Relaxed structures: In0.3125Al0.6875As/InAs0.375P0.625 on In0.5625Al0.4375As(001)

Each layer is strained to the substrate's lattice, and an alloy is one quasirandom cell.

Bulk In0.3125Al0.6875As, strained in its (001) plane (11 Al, 16 As and 5 In atoms), relaxed in r2SCAN+rVV10:
32
Lattice="8.3467 0 0 0 8.3467 0 0 0 11.3552" pbc="T T T"
In 0.006 4.208 0.714
Al 4.172 4.207 0.709
In 0.008 8.309 0.709
In 4.167 8.313 0.704
As 2.186 4.175 2.218
As 6.162 4.286 2.154
As 6.26 8.241 2.243
As 2.089 0.002 2.306
Al 2.103 2.104 3.628
In 6.246 2.11 3.629
Al 2.103 6.245 3.62
Al 6.245 6.243 3.624
As 8.337 6.246 4.972
As 4.184 6.259 4.996
As 0.098 2.095 5.08
As 4.074 2.087 5.105
Al 4.174 4.203 6.387
Al 8.345 4.201 6.383
Al 4.173 8.316 6.39
Al 8.345 8.314 6.387
As 2.086 4.282 7.694
As 2.096 8.239 7.72
As 6.246 0 7.778
As 6.258 4.172 7.754
Al 2.102 6.244 9.149
Al 6.242 6.244 9.143
In 2.107 2.102 9.153
Al 6.241 2.102 9.154
As 0.008 6.257 10.443
As 4.162 6.16 10.532
As 8.247 2.086 10.557
As 4.273 2.185 10.645

A superlattice of the two layers (15 Al, 35 As, 33 In and 13 P atoms), relaxed in r2SCAN:
96
Lattice="8.3467 0 0 0 8.3467 0 0 0 35.1077" pbc="T T T"
In 0.016 4.222 0.776
Al 4.159 4.195 0.803
In 0.019 8.296 0.768
In 4.157 8.332 0.793
As 6.168 4.276 2.21
As 2.177 4.177 2.298
As 6.268 8.251 2.298
As 2.081 -0.001 2.385
Al 2.096 2.103 3.687
In 6.253 2.111 3.685
Al 2.103 6.246 3.684
Al 6.246 6.244 3.663
As 8.331 6.246 5.012
As 4.19 6.259 5.035
As 0.098 2.095 5.132
As 4.076 2.087 5.145
Al 4.176 4.202 6.414
Al 8.343 4.202 6.414
Al 4.176 8.317 6.417
Al 8.343 8.313 6.417
As 2.087 4.283 7.708
As 2.097 8.238 7.733
As 6.246 0.001 7.797
As 6.258 4.171 7.773
Al 6.243 6.245 9.147
In 2.106 2.101 9.155
Al 6.242 2.102 9.159
Al 2.102 6.245 9.15
As 0.01 6.258 10.435
As 4.161 6.161 10.518
As 8.248 2.085 10.554
As 4.273 2.184 10.638
Al 4.172 4.21 12.038
In 4.167 8.31 12.037
In 0.009 4.21 12.054
In 0.011 8.307 12.051
As 2.194 4.176 13.542
As 6.157 4.295 13.474
As 2.095 0.002 13.639
As 6.257 8.234 13.572
Al 2.114 2.109 14.944
In 6.232 2.115 14.928
Al 2.107 6.242 14.938
Al 6.242 6.239 14.949
As 8.343 6.236 16.249
As 0.091 2.107 16.331
As 4.179 6.256 16.295
As 4.08 2.091 16.403
In 8.323 8.324 17.846
In 4.199 4.209 17.921
In 8.324 4.194 17.887
In 4.199 8.311 17.911
As 2.075 4.202 19.43
P 6.273 4.186 19.391
As 2.067 8.318 19.411
P 6.281 8.334 19.373
In 6.267 2.082 20.837
In 2.083 2.082 20.93
In 6.302 6.263 20.881
In 2.041 6.264 21.001
As 4.199 2.084 22.44
As 8.322 2.085 22.447
As 4.202 6.262 22.449
P 8.314 6.261 22.445
In 4.181 0 24.004
In 4.181 4.173 24.003
In 8.337 4.22 23.953
In 8.336 8.3 23.953
P 2.069 4.188 25.438
P 6.277 4.188 25.443
P 2.069 8.331 25.434
P 6.276 8.332 25.439
In 2.035 2.083 26.881
In 6.307 2.083 26.864
In 2.081 6.263 26.929
In 6.266 6.263 26.912
As 4.184 2.082 28.374
P 8.332 2.076 28.387
P 4.186 6.264 28.371
P 8.335 6.27 28.391
In 8.301 4.171 29.828
In 8.302 0.001 29.869
In 4.221 4.22 29.868
In 4.221 8.3 29.884
As 2.075 4.18 31.341
P 6.273 4.188 31.362
As 2.091 8.339 31.385
P 6.259 8.332 31.402
In 6.238 2.105 32.829
In 2.113 2.106 32.902
In 2.054 6.24 32.918
In 6.289 6.242 32.874
As 8.331 2.087 34.387
As 4.172 6.154 34.439
P 8.344 6.257 34.373
As 4.193 2.192 34.48
